Relaxed structures from a DFT study of Si on Zr's site in HfZrO4 (P21)

They can include metastable forms and reference structures, such as a clean host or a free molecule. Learned potentials proposed many of the starting structures, and made any amorphous part.

A periodic cell (Hf32O128SiZr31, charge +1, atomic moments summing to 0.9 μB), relaxed in r2SCAN:
192
Lattice="10.1016 -10.1551 -0.0009 -10.1016 -10.1551 0.0009 -10.097 0 -10.5312" pbc="T T T"
Hf -19 -10.177 -10.433
Hf -13.961 -10.169 -10.362
Hf -8.925 -10.152 -10.37
Hf -3.887 -10.159 -10.362
Hf -13.977 -5.069 -10.361
Hf -8.935 -5.062 -10.356
Hf -8.933 -15.278 -10.295
Hf -13.974 -15.208 -10.343
O -12.94 -11.947 -9.832
O -7.893 -11.922 -9.833
O -2.849 -11.94 -9.83
O -12.974 -6.867 -9.829
O -7.888 -6.849 -9.826
O -2.784 -6.808 -9.814
O -7.868 -1.746 -9.811
O -7.929 -17.207 -9.715
O -10.158 -18.964 -9.412
O -10.29 -8.881 -9.356
O -10.316 -14.035 -9.345
O -5.253 -13.962 -9.317
O -15.349 -8.899 -9.343
O -5.244 -8.879 -9.346
O -10.305 -3.775 -9.328
O -5.255 -3.8 -9.335
O -0.181 -11.373 -9.157
O -5.286 -16.511 -9.123
O -15.319 -11.427 -9.12
O -10.291 -11.442 -9.134
O -5.216 -11.419 -9.117
O -10.298 -6.332 -9.097
O -5.224 -6.336 -9.125
O -10.061 -16.624 -8.866
O -2.842 -9.389 -8.66
O -7.995 -19.509 -8.603
O -12.991 -14.506 -8.608
O -7.922 -14.464 -8.64
O -2.897 -14.514 -8.614
O -12.984 -9.408 -8.626
O -7.944 -9.433 -8.616
O -7.959 -4.335 -8.603
Si -8.973 -18.014 -8.36
Zr -8.919 -12.666 -8.06
Zr -3.835 -12.671 -8.051
Zr -13.982 -7.61 -8.07
Zr -8.92 -7.593 -8.069
Zr -3.879 -7.588 -8.061
Zr -8.933 -2.497 -8.073
Zr -13.951 -12.7 -8.049
Zr -6.252 -15.169 -7.768
Zr -16.365 -10.15 -7.763
Zr -1.141 -10.061 -7.771
Zr -11.254 -15.273 -7.703
Zr -11.282 -10.128 -7.743
Zr -6.236 -10.139 -7.741
Zr -6.258 -5.058 -7.733
Zr -11.294 -5.035 -7.717
O -7.709 -17.133 -7.465
O -7.209 -11.971 -7.189
O -12.275 -11.92 -7.179
O -2.137 -11.941 -7.199
O -7.228 -6.892 -7.176
O -2.228 -6.882 -7.169
O -12.331 -6.841 -7.16
O -7.234 -1.804 -7.18
O 0.229 -8.584 -6.976
O -4.875 -13.969 -6.688
O -9.924 -13.898 -6.69
O -14.999 -8.883 -6.695
O -4.848 -8.883 -6.682
O -9.937 -8.845 -6.685
O -4.906 -3.797 -6.676
O -9.931 -3.743 -6.661
O -5.062 -16.515 -6.48
O -14.973 -11.415 -6.461
O -9.905 -11.378 -6.476
O -4.848 -11.422 -6.462
O 0.2 -11.304 -6.485
O -9.938 -6.305 -6.443
O -4.882 -6.332 -6.448
O -0.054 -6.141 -6.229
O -7.265 -14.487 -6.008
O -2.231 -14.438 -5.969
O -12.321 -9.375 -5.986
O -7.251 -9.396 -5.978
O -2.138 -9.416 -6.004
O 2.859 -9.418 -5.986
O -7.276 -4.317 -5.961
O -2.255 -4.248 -5.988
Hf -11.276 -12.677 -5.454
Hf -6.228 -17.845 -5.384
Hf -6.223 -12.689 -5.443
Hf -1.166 -12.644 -5.449
Hf -11.291 -7.598 -5.437
Hf -6.23 -7.605 -5.427
Hf -1.173 -7.585 -5.439
Hf -6.222 -2.533 -5.438
Hf -8.939 -15.202 -5.091
Hf -3.898 -15.242 -5.115
Hf -13.966 -10.167 -5.109
Hf 1.232 -10.167 -5.083
Hf -8.923 -10.139 -5.106
Hf -3.847 -10.142 -5.119
Hf -8.935 -5.058 -5.081
Hf -3.875 -5.059 -5.103
O 2.2 -6.866 -4.673
O -2.881 -17.021 -4.585
O -7.886 -11.936 -4.565
O -2.83 -11.923 -4.559
O 2.205 -11.938 -4.55
O -2.832 -6.828 -4.553
O -2.837 -1.765 -4.551
O -7.899 -6.855 -4.543
O -0.135 -8.878 -4.158
O -5.243 -13.961 -4.087
O -0.211 -13.945 -4.065
O -10.298 -8.872 -4.095
O -5.224 -8.881 -4.087
O 4.862 -8.881 -4.076
O -5.25 -3.799 -4.07
O -0.211 -3.793 -4.069
O -5.241 -16.503 -3.85
O -10.267 -11.411 -3.874
O -5.211 -11.42 -3.871
O -0.169 -11.416 -3.865
O 4.873 -11.418 -3.856
O -0.186 -16.493 -3.83
O -5.25 -6.345 -3.841
O -0.139 -6.348 -3.75
O -2.894 -19.581 -3.356
O -2.909 -14.537 -3.365
O -7.926 -9.415 -3.357
O -2.858 -9.407 -3.383
O 2.203 -9.424 -3.358
O -7.931 -14.504 -3.34
O 2.15 -14.517 -3.331
O -2.901 -4.359 -3.338
Zr -3.876 -17.754 -2.796
Zr -8.919 -12.686 -2.8
Zr -3.861 -12.69 -2.807
Zr 1.168 -12.694 -2.779
Zr -8.929 -7.61 -2.798
Zr -3.861 -7.588 -2.81
Zr 1.188 -7.613 -2.785
Zr -3.874 -2.539 -2.796
Zr -6.235 -15.211 -2.463
Zr -1.2 -15.212 -2.462
Zr -11.296 -10.159 -2.51
Zr -6.221 -10.151 -2.495
Zr -1.189 -10.153 -2.486
Zr 3.873 -10.166 -2.451
Zr -6.25 -5.068 -2.453
Zr -1.184 -5.07 -2.462
O -2.163 -17.064 -1.94
O -7.219 -11.963 -1.917
O -2.154 -11.984 -1.928
O 2.888 -11.998 -1.912
O -2.175 -6.892 -1.904
O 2.893 -6.888 -1.941
O -2.17 -1.821 -1.925
O -7.264 -6.884 -1.84
O -9.932 -8.906 -1.458
O 0.18 -13.977 -1.397
O -4.878 -13.949 -1.409
O -4.873 -8.873 -1.418
O 0.164 -8.882 -1.448
O 5.231 -8.888 -1.411
O -4.896 -3.807 -1.397
O 0.172 -3.808 -1.402
O -4.849 -16.495 -1.186
O -9.909 -11.433 -1.217
O -4.851 -11.415 -1.208
O 0.194 -11.425 -1.201
O 5.233 -11.43 -1.185
O -4.858 -6.342 -1.198
O 0.156 -16.517 -1.11
O 0.184 -6.349 -1.147
O -2.225 -14.469 -0.729
O 2.832 -14.53 -0.663
O -7.238 -9.414 -0.717
O -2.209 -9.415 -0.719
O 2.831 -9.39 -0.715
O 7.901 -9.412 -0.713
O -2.223 -4.316 -0.695
O 2.837 -4.314 -0.697
Hf -1.222 -17.805 -0.199
Hf -6.214 -12.685 -0.171
Hf -1.171 -12.705 -0.17
Hf 3.859 -12.704 -0.154
Hf -6.185 -7.642 -0.185
Hf -1.195 -7.612 -0.169
Hf 3.873 -7.603 -0.172
Hf -1.186 -2.527 -0.178

A periodic cell (Hf32O128SiZr31), relaxed in r2SCAN:
192
Lattice="10.1016 -10.1551 -0.0009 -10.1016 -10.1551 0.0009 -10.097 0 -10.5312" pbc="T T T"
Hf -8.889 -15.218 -10.359
Hf -8.922 -10.158 -10.359
Hf -19.07 -10.118 -10.382
Hf -13.949 -15.214 -10.32
Hf -13.949 -10.183 -10.346
Hf -3.896 -10.165 -10.349
Hf -13.962 -5.063 -10.349
Hf -8.917 -5.072 -10.34
O -7.746 -16.986 -9.86
O -12.927 -11.961 -9.821
O -7.887 -11.932 -9.833
O -2.846 -11.948 -9.835
O -12.944 -6.864 -9.818
O -7.871 -6.849 -9.797
O -2.723 -6.801 -9.778
O -7.823 -1.62 -9.744
O -0.297 -8.961 -9.432
O -15.341 -8.899 -9.356
O -10.305 -14.074 -9.34
O -5.231 -13.955 -9.328
O -10.291 -8.895 -9.321
O -5.25 -8.883 -9.341
O -10.285 -3.8 -9.323
O -5.234 -3.802 -9.32
O -5.212 -16.502 -9.12
O -10.282 -11.466 -9.124
O -15.294 -11.425 -9.093
O -5.225 -11.423 -9.115
O -0.15 -11.423 -9.11
O -5.187 -6.351 -9.112
O -10.271 -6.348 -9.076
O -9.794 -16.659 -8.745
O -8.002 -19.219 -8.619
O -12.962 -14.524 -8.585
O -7.881 -14.453 -8.645
O -2.88 -14.511 -8.602
O -12.977 -9.426 -8.616
O -7.942 -9.442 -8.609
O -2.889 -9.435 -8.632
O -7.921 -4.319 -8.606
Si -8.412 -17.597 -8.449
Zr -8.902 -12.691 -8.053
Zr -13.963 -7.613 -8.06
Zr -13.935 -12.713 -8.037
Zr -3.83 -12.667 -8.045
Zr -8.909 -7.609 -8.043
Zr -3.851 -7.628 -8.041
Zr -8.93 -2.522 -8.042
Zr -16.373 -10.144 -7.756
Zr -11.214 -15.331 -7.677
Zr -6.217 -15.182 -7.747
Zr -11.278 -10.145 -7.731
Zr -6.239 -10.146 -7.73
Zr -1.113 -10.056 -7.719
Zr -11.288 -5.063 -7.709
Zr -6.227 -5.067 -7.728
O -7.409 -17.028 -7.274
O -7.216 -11.973 -7.172
O -2.143 -11.968 -7.184
O -12.267 -11.937 -7.168
O -12.292 -6.876 -7.166
O -7.213 -6.886 -7.172
O -2.168 -6.938 -7.173
O -7.232 -1.78 -7.176
O -4.857 -13.961 -6.67
O -9.905 -13.936 -6.684
O -15.01 -8.89 -6.721
O -9.931 -8.875 -6.67
O -4.887 -8.881 -6.673
O -9.926 -3.8 -6.656
O -4.89 -3.798 -6.663
O 0.16 -8.861 -6.583
O -4.963 -16.511 -6.458
O -14.986 -11.405 -6.466
O -9.906 -11.408 -6.461
O -4.865 -11.423 -6.451
O 0.205 -11.41 -6.469
O -9.923 -6.34 -6.425
O -4.851 -6.338 -6.45
O -0.03 -6.194 -6.186
O -7.246 -14.487 -5.975
O -2.217 -14.478 -5.957
O -12.328 -9.379 -5.989
O -7.265 -9.395 -5.973
O -2.243 -9.419 -5.981
O 2.849 -9.427 -5.993
O -7.269 -4.315 -5.969
O -2.224 -4.287 -5.993
Hf -6.284 -17.802 -5.443
Hf -11.271 -12.7 -5.446
Hf -6.226 -12.698 -5.423
Hf -1.179 -12.676 -5.437
Hf -11.285 -7.613 -5.423
Hf -6.219 -7.606 -5.428
Hf -1.154 -7.645 -5.398
Hf -6.242 -2.518 -5.43
Hf -8.923 -15.227 -5.062
Hf -3.891 -15.242 -5.092
Hf -13.99 -10.151 -5.118
Hf -8.927 -10.152 -5.102
Hf -3.878 -10.162 -5.092
Hf 1.131 -10.098 -5.118
Hf -8.928 -5.07 -5.076
Hf -3.866 -5.061 -5.097
O -2.861 -17.02 -4.575
O -2.855 -11.957 -4.555
O 2.195 -11.94 -4.56
O -7.896 -6.869 -4.556
O 2.202 -6.87 -4.56
O -2.838 -1.772 -4.561
O -7.886 -11.939 -4.547
O -2.837 -6.839 -4.545
O -5.237 -13.958 -4.064
O -0.203 -13.958 -4.059
O -10.3 -8.888 -4.09
O -5.244 -8.881 -4.072
O 4.843 -8.863 -4.109
O -5.242 -3.788 -4.068
O -0.197 -3.802 -4.06
O -0.206 -8.872 -3.997
O -10.27 -11.427 -3.861
O -0.195 -11.408 -3.875
O 4.871 -11.409 -3.862
O -5.236 -6.336 -3.862
O -5.239 -16.49 -3.838
O -0.16 -16.506 -3.803
O -5.234 -11.429 -3.838
O -0.125 -6.342 -3.712
O -2.909 -19.593 -3.376
O -7.934 -9.434 -3.355
O 2.17 -9.42 -3.365
O -7.916 -14.488 -3.318
O -2.896 -14.535 -3.341
O 2.168 -14.508 -3.347
O -2.884 -9.44 -3.348
O -2.889 -4.358 -3.34
Zr -3.887 -17.76 -2.803
Zr -8.915 -12.687 -2.781
Zr -3.86 -12.693 -2.788
Zr 1.177 -12.672 -2.815
Zr -8.892 -7.625 -2.79
Zr -3.837 -7.595 -2.824
Zr -3.867 -2.525 -2.8
Zr 1.193 -7.608 -2.737
Zr -11.313 -10.171 -2.519
Zr -6.237 -10.156 -2.465
Zr -1.182 -10.142 -2.451
Zr 3.848 -10.149 -2.477
Zr -6.227 -5.052 -2.48
Zr -6.218 -15.205 -2.443
Zr -1.194 -15.233 -2.446
Zr -1.181 -5.069 -2.45
O -2.172 -17.073 -1.948
O -7.229 -11.961 -1.88
O -2.157 -11.988 -1.908
O 2.888 -11.977 -1.92
O -7.208 -6.878 -1.915
O -2.154 -6.913 -1.899
O 2.894 -6.858 -1.891
O -2.151 -1.845 -1.927
O -9.947 -8.905 -1.466
O 0.201 -13.978 -1.401
O -4.871 -13.946 -1.385
O -4.853 -8.892 -1.426
O 0.181 -8.887 -1.376
O 5.199 -8.878 -1.426
O -4.868 -3.801 -1.401
O 0.183 -3.804 -1.394
O -4.83 -16.494 -1.168
O -9.915 -11.413 -1.182
O -4.865 -11.419 -1.176
O 0.198 -11.429 -1.202
O 5.239 -11.421 -1.197
O -4.815 -6.334 -1.222
O 0.155 -16.525 -1.063
O 0.188 -6.346 -1.121
O 7.83 -9.419 -0.777
O -2.214 -14.468 -0.717
O 2.854 -14.479 -0.708
O -7.274 -9.365 -0.717
O -2.201 -9.416 -0.695
O 2.823 -9.384 -0.713
O -2.199 -4.327 -0.68
O 2.837 -4.286 -0.674
Hf -1.23 -17.877 -0.209
Hf -1.161 -12.717 -0.164
Hf 3.877 -12.691 -0.165
Hf -6.112 -7.639 -0.238
Hf 3.885 -7.603 -0.162
Hf -1.173 -2.534 -0.157
Hf -6.224 -12.669 -0.134
Hf -1.177 -7.618 -0.144

A periodic cell (Hf16O64SiZr15), relaxed in r2SCAN:
96
Lattice="-0.0046 0 10.5321 10.0993 0 5.2652 -0.0023 10.1551 5.266" pbc="T T T"
O 0.043 1.39 1.247
O 2.232 0.609 1.949
Si 1.505 2.085 2.336
O 2.665 2.949 3.281
O 0.413 1.463 3.659
O 5.301 1.228 3.869
O 0.179 6.393 3.866
O 0.018 3.958 4.202
O 2.948 0.606 4.597
O 7.969 0.697 4.605
O 2.836 5.758 4.555
Hf 3.805 2.464 5.088
Hf 1.231 -0.001 5.439
Hf 1.136 5.09 5.442
O 7.164 3.217 5.918
O 2.188 3.273 5.974
O 2.205 8.322 5.95
O 4.849 6.315 6.449
O 4.858 1.242 6.468
O 4.82 3.783 6.688
O 2.187 0.704 7.199
O 7.266 0.728 7.176
O 7.185 5.73 7.171
O 2.131 5.779 7.216
Zr 6.209 2.549 7.724
Zr 1.168 2.553 7.734
Zr 6.271 7.546 7.736
Zr 1.186 7.632 7.727
Zr 8.997 0.095 8.039
Zr 8.948 5.044 8.066
Zr 3.826 5.056 8.086
Zr 3.985 10.079 8.093
O 7.898 3.235 8.605
O 2.922 8.249 8.6
O 7.952 8.347 8.589
O 2.852 3.219 8.695
O 5.253 1.247 9.147
O 0.185 1.272 9.117
O 5.191 6.314 9.121
O 0.175 6.371 9.146
O 0.199 3.804 9.32
O 0.224 8.967 9.307
O 5.216 3.78 9.355
O 5.273 8.839 9.354
O 2.881 0.688 9.844
O 8.008 0.727 9.816
O 7.829 5.887 9.805
O 2.826 5.731 9.891
Hf 8.916 7.624 10.342
Hf 3.856 2.491 10.388
Hf 8.936 2.587 10.35
Hf 3.866 7.566 10.374
Hf 6.212 5.068 10.688
Hf 6.257 10.138 10.716
Hf 1.095 5.022 10.775
O 7.248 3.287 11.237
O 2.208 8.343 11.233
O 7.254 8.338 11.242
O 2.054 3.029 11.423
O 4.881 1.226 11.737
O 9.955 1.292 11.665
O 4.83 6.304 11.744
O 9.877 6.377 11.741
O 4.807 3.758 11.937
O 9.928 8.945 11.905
O 9.903 3.815 11.996
O 4.895 8.853 11.955
O 7.243 0.741 12.433
O 2.117 5.735 12.474
O 7.192 5.758 12.453
Zr 6.226 2.542 12.999
Zr 1.171 7.623 12.997
Zr 6.266 7.597 13.021
Zr 8.927 0.015 13.313
Zr 3.814 5.044 13.313
Zr 3.893 10.126 13.326
Zr 8.909 5.1 13.351
O 7.9 3.272 13.916
O 2.905 8.291 13.867
O 7.973 8.358 13.857
O 5.2 6.301 14.369
O 5.088 3.762 14.585
O 0.208 8.899 14.57
O 5.265 8.856 14.615
O 7.858 5.856 15.094
Hf 3.883 7.572 15.617
Hf 8.945 7.65 15.606
Hf 8.938 2.565 15.662
Hf 1.186 10.128 15.914
Hf 6.192 5.03 15.956
Hf 6.276 10.135 15.954
O 7.283 8.363 16.506
O 9.914 6.401 17
O 9.716 3.9 17.082
O 4.917 8.842 17.206
O 9.94 8.917 17.186

A periodic cell (Hf16O64SiZr15, charge +2), relaxed in r2SCAN:
96
Lattice="-0.0046 0 10.5321 10.0993 0 5.2652 -0.0023 10.1551 5.266" pbc="T T T"
O 2.166 0.514 1.828
Si 1.116 2.859 2.902
O 2.612 3.397 3.455
O 0.335 1.512 3.608
O 0.176 6.337 3.843
O 5.251 1.291 3.862
O 0.204 3.816 4.171
O 2.872 0.798 4.508
O 2.823 5.894 4.557
Hf 3.855 2.551 5.117
Hf 1.244 0.007 5.4
Hf 1.204 5.117 5.481
O 2.193 8.375 5.949
O 7.34 3.353 5.986
O 2.272 3.359 6.106
O 9.752 1.174 6.309
O 4.854 6.343 6.448
O 4.85 1.291 6.457
O 4.889 3.806 6.685
O 7.19 0.733 7.154
O 2.199 0.77 7.152
O 2.168 5.836 7.211
O 7.207 5.779 7.17
Zr 1.181 2.546 7.745
Zr 6.264 2.567 7.712
Zr 6.243 7.584 7.722
Zr 1.197 7.676 7.697
Zr 8.98 0.1 7.958
Zr 3.845 5.071 8.085
Zr 8.923 5.08 8.06
Zr 3.976 10.13 8.095
O 7.988 3.256 8.583
O 7.947 8.307 8.579
O 2.887 8.376 8.621
O 2.731 3.34 8.914
O 0.13 1.258 9.019
O 5.235 1.29 9.141
O 5.198 6.335 9.117
O 0.183 6.405 9.137
O 5.24 3.787 9.31
O 5.253 8.883 9.317
O 0.201 9.014 9.275
O 0.106 3.827 9.493
O 2.833 0.744 9.775
O 7.972 0.771 9.772
O 7.882 5.806 9.795
O 2.813 5.854 9.843
Hf 3.96 2.417 10.33
Hf 8.923 7.609 10.348
Hf 8.882 2.552 10.386
Hf 3.871 7.613 10.369
Hf 1.098 0.021 10.61
Hf 6.198 5.09 10.679
Hf 1.086 5.216 10.665
Hf 6.219 10.148 10.706
O 7.189 3.295 11.203
O 2.216 8.401 11.23
O 7.248 8.352 11.208
O 9.967 1.274 11.608
O 4.876 1.213 11.738
O 4.853 6.344 11.728
O 9.898 6.344 11.731
O 4.692 3.768 11.901
O 4.875 8.883 11.921
O 9.911 8.873 11.892
O 9.912 3.8 12.013
O 2.081 1.974 12.063
O 0.352 3.793 12.227
O 7.249 0.788 12.376
O 2.179 5.834 12.381
O 7.194 5.773 12.427
Zr 6.187 2.568 12.975
Zr 1.186 7.624 13.005
Zr 6.257 7.632 12.998
Zr 3.829 5.145 13.343
Zr 8.88 5.102 13.345
Zr 3.868 10.142 13.303
O 7.95 8.384 13.844
O 7.864 3.285 13.855
O 2.886 8.342 13.857
O 5.217 6.365 14.384
O 5.14 3.82 14.583
O 0.179 8.881 14.56
O 5.253 8.906 14.585
O 7.83 0.716 14.986
O 7.857 5.903 15.063
Hf 8.841 2.429 15.553
Hf 3.88 7.649 15.633
Hf 8.92 7.696 15.569
Hf 6.214 5.1 15.949
Hf 6.284 10.142 15.937
O 7.287 8.408 16.508
O 9.834 6.333 16.972
O 4.905 8.87 17.194
O 9.948 8.877 17.157
Zr 8.886 10.115 18.502

A periodic cell (Hf16O64SiZr15, charge -1, atomic moments summing to 0.7 μB), relaxed in r2SCAN:
96
Lattice="-0.0046 0 10.5321 10.0993 0 5.2652 -0.0023 10.1551 5.266" pbc="T T T"
O 2.159 0.804 2.008
Si 1.469 2.23 2.674
Zr 3.933 0.001 2.836
O 2.796 3.05 3.361
O 0.386 1.4 3.846
O 5.258 1.278 3.893
O 0.183 6.419 3.885
O 0.038 3.961 4.205
O 2.918 0.678 4.628
O 7.882 0.741 4.566
O 2.833 5.804 4.576
Hf 3.854 2.524 5.154
Hf 1.198 0.037 5.477
Hf 6.236 0.016 5.473
Hf 1.135 5.113 5.457
O 7.151 3.229 5.945
O 2.18 3.3 5.979
O 2.22 8.418 6.007
O 4.843 1.275 6.505
O 9.849 1.252 6.457
O 4.853 6.356 6.468
O 4.836 3.824 6.707
O 2.165 0.73 7.231
O 7.198 0.711 7.221
O 2.149 5.826 7.209
O 7.191 5.767 7.201
Zr 1.176 2.589 7.765
Zr 6.216 2.567 7.757
Zr 1.184 7.648 7.768
Zr 6.262 7.601 7.753
Zr 3.868 0.017 8.108
Zr 8.957 0.092 8.058
Zr 3.842 5.104 8.1
Zr 8.962 5.063 8.061
O 7.918 3.244 8.613
O 2.909 3.251 8.615
O 2.897 8.352 8.626
O 7.948 8.361 8.611
O 5.208 6.366 9.141
O 0.17 1.313 9.15
O 5.252 1.267 9.162
O 0.152 6.396 9.153
O 0.223 3.837 9.308
O 5.23 3.832 9.377
O 5.249 8.897 9.366
O 0.201 8.964 9.352
O 7.975 0.762 9.842
O 2.811 5.862 9.841
O 7.852 5.895 9.828
O 2.836 0.766 9.882
Hf 3.845 2.566 10.409
Hf 8.934 2.606 10.385
Hf 3.857 7.624 10.387
Hf 8.912 7.641 10.372
Hf 1.134 0.049 10.728
Hf 6.253 0.024 10.714
Hf 6.223 5.107 10.716
Hf 1.143 5.047 10.779
O 2.248 3.371 11.248
O 7.263 3.324 11.259
O 2.199 8.385 11.261
O 7.244 8.372 11.252
O 9.922 1.323 11.737
O 4.827 6.345 11.746
O 4.855 1.276 11.761
O 9.883 6.385 11.753
O 4.883 3.813 11.987
O 9.912 3.845 12.004
O 4.868 8.89 11.985
O 9.935 8.908 11.97
O 7.221 0.763 12.448
O 2.137 5.834 12.493
O 7.199 5.814 12.47
Zr 6.234 2.569 13.036
Zr 6.241 7.635 13.041
Zr 1.158 7.675 13.022
Zr 3.81 5.069 13.319
Zr 8.909 0.056 13.355
Zr 8.912 5.125 13.363
O 7.907 3.312 13.925
O 2.883 8.346 13.913
O 7.943 8.381 13.881
O 5.186 6.341 14.378
O 5.136 3.814 14.626
O 0.183 8.946 14.63
O 5.241 8.888 14.649
O 7.854 5.881 15.114
Hf 3.86 7.616 15.65
Hf 8.933 7.667 15.637
Hf 8.939 2.592 15.684
Hf 6.203 5.067 15.979
O 7.266 8.391 16.521
O 9.686 3.963 17.026
O 9.915 6.447 17.032
O 4.901 8.895 17.239
O 9.921 8.955 17.222

A periodic cell (Hf16O64SiZr15, charge +1, atomic moments summing to 0.9 μB), relaxed in r2SCAN:
96
Lattice="-0.0046 0 10.5321 10.0993 0 5.2652 -0.0023 10.1551 5.266" pbc="T T T"
O 0.014 1.423 1.238
O 2.162 0.585 1.97
Si 1.341 2.016 2.324
O 2.474 3.004 3.178
O 0.34 1.457 3.672
O 5.264 1.272 3.878
O 0.154 6.418 3.866
O 2.808 5.797 4.534
O 2.904 0.686 4.58
O 7.946 0.737 4.61
Hf 3.849 2.475 5.15
Hf 1.196 0.035 5.437
Hf 6.245 0.003 5.444
Hf 1.107 5.124 5.431
O 2.171 3.287 5.903
O 7.133 3.251 5.915
O 2.17 8.337 5.947
O 4.846 1.265 6.479
O 4.818 6.336 6.455
O 4.789 3.799 6.693
O 2.169 0.743 7.194
O 7.23 0.754 7.179
O 2.103 5.797 7.208
O 7.155 5.753 7.173
Zr 1.142 2.578 7.728
Zr 6.201 2.582 7.729
Zr 6.243 7.571 7.745
Zr 1.156 7.662 7.728
Zr 8.929 0.083 8.052
Zr 3.796 5.094 8.094
Zr 8.925 5.065 8.068
Zr 3.949 10.103 8.097
O 7.882 3.255 8.602
O 2.891 8.279 8.605
O 7.913 8.388 8.597
O 2.822 3.245 8.713
O 0.16 1.307 9.11
O 5.163 6.348 9.131
O 5.225 1.282 9.154
O 0.15 6.399 9.158
O 0.19 3.832 9.332
O 5.212 3.815 9.343
O 0.193 8.985 9.313
O 5.235 8.878 9.358
O 10.08 3.98 9.475
O 7.964 0.75 9.826
O 7.803 5.917 9.801
O 2.848 0.729 9.857
O 2.797 5.764 9.888
Hf 8.887 7.651 10.339
Hf 3.897 2.508 10.36
Hf 8.898 2.615 10.361
Hf 3.833 7.603 10.373
Hf 6.248 0.002 10.707
Hf 6.19 5.111 10.687
Hf 1.034 5.121 10.752
O 7.21 3.323 11.239
O 2.18 8.387 11.235
O 7.228 8.37 11.247
O 2.069 3.021 11.512
O 9.928 1.324 11.665
O 9.848 6.408 11.745
O 4.843 1.255 11.752
O 4.805 6.349 11.752
O 4.757 3.796 11.932
O 9.894 8.971 11.902
O 9.885 3.844 12.003
O 4.864 8.889 11.957
O 7.211 0.783 12.443
O 2.091 5.787 12.449
O 7.163 5.793 12.454
Zr 6.193 2.58 12.998
Zr 6.233 7.637 13.019
Zr 1.139 7.665 12.999
Zr 8.897 0.048 13.313
Zr 3.805 5.141 13.297
Zr 8.881 5.134 13.345
Zr 3.857 10.147 13.334
O 7.868 3.313 13.917
O 2.876 8.329 13.875
O 7.939 8.388 13.865
O 5.184 6.346 14.377
O 5.014 3.799 14.572
O 0.175 8.925 14.565
O 5.236 8.891 14.62
O 7.834 5.885 15.097
Hf 8.904 2.606 15.646
Hf 3.86 7.602 15.628
Hf 8.909 7.687 15.616
Hf 1.162 10.128 15.901
Hf 6.169 5.065 15.959
O 7.25 8.393 16.516
O 9.871 6.446 17.01
O 9.716 3.932 17.074
O 4.882 8.866 17.212
O 9.909 8.955 17.186

A periodic cell (Hf16O64SiZr15, charge +1, atomic moments summing to 0.9 μB), relaxed in r2SCAN:
96
Lattice="-0.0046 0 10.5321 10.0993 0 5.2652 -0.0023 10.1551 5.266" pbc="T T T"
O 0.024 1.372 1.176
O 2.178 0.64 1.951
Si 1.296 2.072 2.254
O 2.429 3.07 3.117
O 0.313 1.486 3.609
O 5.271 1.253 3.857
O 0.177 6.399 3.854
O 2.828 5.796 4.527
O 2.906 0.7 4.554
O 7.958 0.734 4.587
Hf 3.879 2.453 5.156
Hf 1.231 0.004 5.431
Hf 1.139 5.106 5.433
O 2.201 3.28 5.886
O 7.191 3.261 5.926
O 2.212 8.341 5.957
O 4.844 6.32 6.448
O 4.879 1.246 6.464
O 4.826 3.782 6.692
O 2.208 0.735 7.175
O 7.262 0.747 7.158
O 7.184 5.745 7.168
O 2.136 5.789 7.204
Zr 1.173 2.552 7.724
Zr 6.23 2.564 7.729
Zr 1.175 7.639 7.725
Zr 6.265 7.56 7.74
Zr 8.951 0.063 8.035
Zr 8.95 5.042 8.066
Zr 3.826 5.077 8.085
Zr 3.941 10.098 8.072
O 7.893 3.249 8.607
O 2.901 8.283 8.606
O 7.931 8.378 8.598
O 2.844 3.239 8.695
O 0.178 1.284 9.077
O 5.252 1.262 9.137
O 5.185 6.335 9.124
O 0.177 6.38 9.15
O 5.231 3.799 9.343
O 5.25 8.866 9.348
O 0.215 8.976 9.307
O 0.19 3.813 9.361
O 10.079 3.979 9.506
O 2.873 0.72 9.836
O 7.98 0.729 9.809
O 7.824 5.907 9.796
O 2.821 5.755 9.88
Hf 8.915 7.628 10.335
Hf 3.919 2.494 10.354
Hf 8.919 2.586 10.353
Hf 3.864 7.589 10.366
Hf 6.22 5.09 10.683
Hf 6.266 10.136 10.693
Hf 1.085 5.079 10.756
O 7.238 3.308 11.236
O 2.212 8.379 11.233
O 7.258 8.361 11.242
O 2.113 3.037 11.44
O 9.964 1.292 11.639
O 4.872 1.237 11.732
O 4.835 6.332 11.743
O 9.875 6.381 11.738
O 4.788 3.777 11.934
O 4.891 8.87 11.949
O 9.924 8.941 11.9
O 9.92 3.815 12.023
O 7.241 0.77 12.426
O 2.132 5.793 12.438
O 7.193 5.78 12.448
Zr 6.219 2.56 12.991
Zr 1.168 7.639 12.997
Zr 6.261 7.617 13.012
Zr 8.92 0.023 13.297
Zr 3.831 5.122 13.292
Zr 8.904 5.11 13.344
Zr 3.886 10.129 13.327
O 7.881 3.298 13.915
O 2.89 8.324 13.877
O 7.965 8.364 13.862
O 5.211 6.327 14.372
O 5.027 3.779 14.576
O 0.196 8.903 14.561
O 5.261 8.871 14.612
O 7.86 5.866 15.094
Hf 8.924 2.575 15.643
Hf 3.887 7.588 15.623
Hf 8.935 7.66 15.611
Hf 1.202 10.102 15.891
Hf 6.196 5.052 15.957
Hf 6.271 10.137 15.961
O 7.278 8.376 16.512
O 9.889 6.388 16.998
O 9.849 3.829 17.179
O 4.907 8.852 17.207
O 9.935 8.915 17.182
